Relaxed surfaces of Mo22W3S47 (P31m)

Miller indices refer to the conventional cell with roughly a = 11.0 Å, c = 12.3 Å. A slab's termination, or an adsorbate's site, needn't be the most stable one. Unless it was free, the lattice is the bulk crystal's, which may come from another functional.

A (0001) slab (22 Mo, 47 S and 3 W atoms, net moment 2 μB), relaxed in r2SCAN+rVV10 with the first 24 atoms held:
72
Lattice="10.9855 0 0 -5.4928 9.5138 0 0 0 23.9997" pbc="T T F"
S 1.808 0 10.494
S 7.32 0 10.487
S -0.904 1.566 10.494
S 4.581 1.59 10.482
S 1.833 3.175 10.487
S 7.318 3.172 10.482
S -0.914 4.762 10.482
S 4.579 4.752 10.482
S -3.66 6.339 10.487
S 1.826 6.341 10.482
S -0.912 7.924 10.482
S 4.589 7.948 10.494
W 0 0 13.093
S 5.471 0 13.475
S 8.277 1.532 13.479
S 2.681 1.579 13.479
S 0.027 3.112 13.479
S 5.493 3.171 13.473
S -2.736 4.738 13.475
S 2.757 4.775 13.475
S 0 6.343 13.473
S 5.52 6.402 13.479
S -2.811 7.934 13.479
S 2.784 7.981 13.479
S 1.838 0 7.369
S 7.328 0 7.371
S -0.919 1.592 7.369
S 4.576 1.589 7.37
S 1.829 3.168 7.371
S 7.322 3.169 7.37
S -0.912 4.758 7.37
S 4.58 4.756 7.37
S -3.664 6.346 7.371
S 1.829 6.345 7.37
S -0.916 7.925 7.37
S 4.574 7.922 7.369
Mo 0 0 8.907
Mo 5.498 0 8.925
Mo 2.741 1.589 8.932
Mo 8.239 1.58 8.932
Mo 0.005 3.168 8.932
W 5.493 3.171 8.925
Mo -2.749 4.762 8.925
Mo 2.744 4.752 8.925
W 0 6.343 8.925
Mo 5.498 6.346 8.932
Mo -2.752 7.925 8.932
Mo 2.747 7.934 8.932
Mo 7.3 0 15.035
Mo 4.559 1.585 15.024
Mo 1.843 3.191 15.035
Mo 7.333 3.156 15.024
Mo -0.907 4.741 15.024
Mo 4.586 4.773 15.024
Mo -3.65 6.322 15.035
Mo 1.84 6.358 15.024
Mo -0.933 7.929 15.024
Mo 1.797 0 15.062
Mo -0.898 1.556 15.062
Mo 4.594 7.958 15.062
S 0 0 16.632
S 5.462 0 16.584
S 2.744 1.608 16.597
S 8.221 1.573 16.597
S 0.02 3.181 16.597
S 5.493 3.171 16.568
S -2.731 4.73 16.584
S 2.762 4.784 16.584
S 0 6.343 16.568
S 5.513 6.333 16.597
S -2.748 7.906 16.597
S 2.728 7.941 16.597

A (0001) slab (22 Mo, 47 S and 3 W atoms, net moment 2 μB), relaxed in r2SCAN+rVV10 with the first 24 atoms held:
72
Lattice="10.9855 0 0 -5.4928 9.5138 0 0 0 24.4617" pbc="T T F"
S 5.493 3.171 10.846
S 0 6.343 10.846
S 0 0 10.906
S 5.462 0 10.862
S 2.744 1.607 10.873
S 8.221 1.573 10.873
S 0.02 3.18 10.873
S -2.731 4.73 10.862
S 2.762 4.784 10.862
S 5.513 6.333 10.873
S -2.748 7.906 10.873
S 2.728 7.941 10.873
S 1.838 0 13.968
S 7.327 0 13.968
S -0.919 1.592 13.968
S 4.576 1.589 13.968
S 1.829 3.169 13.968
S 7.322 3.169 13.968
S -0.912 4.757 13.968
S 4.581 4.756 13.968
S -3.663 6.345 13.968
S 1.829 6.345 13.968
S -0.917 7.925 13.968
S 4.574 7.922 13.968
W 0 0 7.483
S 5.475 0 7.745
S 8.29 1.53 7.745
S 2.673 1.569 7.745
S 0.023 3.1 7.745
S 5.493 3.171 7.74
S -2.738 4.742 7.745
S 2.755 4.772 7.745
S 0 6.343 7.74
S 5.516 6.414 7.745
S -2.82 7.944 7.745
S 2.797 7.984 7.745
Mo 7.306 0 9.306
Mo 4.559 1.586 9.295
Mo 1.84 3.187 9.306
Mo 7.333 3.155 9.295
Mo -0.906 4.741 9.295
Mo 4.587 4.772 9.295
Mo -3.653 6.327 9.306
Mo 1.84 6.358 9.295
Mo -0.934 7.928 9.295
Mo 1.81 0 9.355
Mo -0.905 1.568 9.355
Mo 4.588 7.946 9.355
Mo 0 0 15.521
Mo 5.5 0 15.525
Mo 2.744 1.587 15.527
Mo 8.239 1.583 15.527
Mo 0.002 3.17 15.527
W 5.493 3.171 15.524
Mo -2.75 4.763 15.525
Mo 2.743 4.751 15.525
W 0 6.343 15.524
Mo 5.495 6.344 15.527
Mo -2.749 7.927 15.527
Mo 2.746 7.931 15.527
S 1.829 0 17.081
S 7.326 0 17.084
S -0.915 1.584 17.081
S 4.581 1.588 17.082
S 1.83 3.169 17.084
S 7.32 3.173 17.082
S -0.915 4.761 17.082
S 4.578 4.753 17.082
S -3.663 6.345 17.084
S 1.827 6.341 17.082
S -0.912 7.926 17.082
S 4.578 7.929 17.081
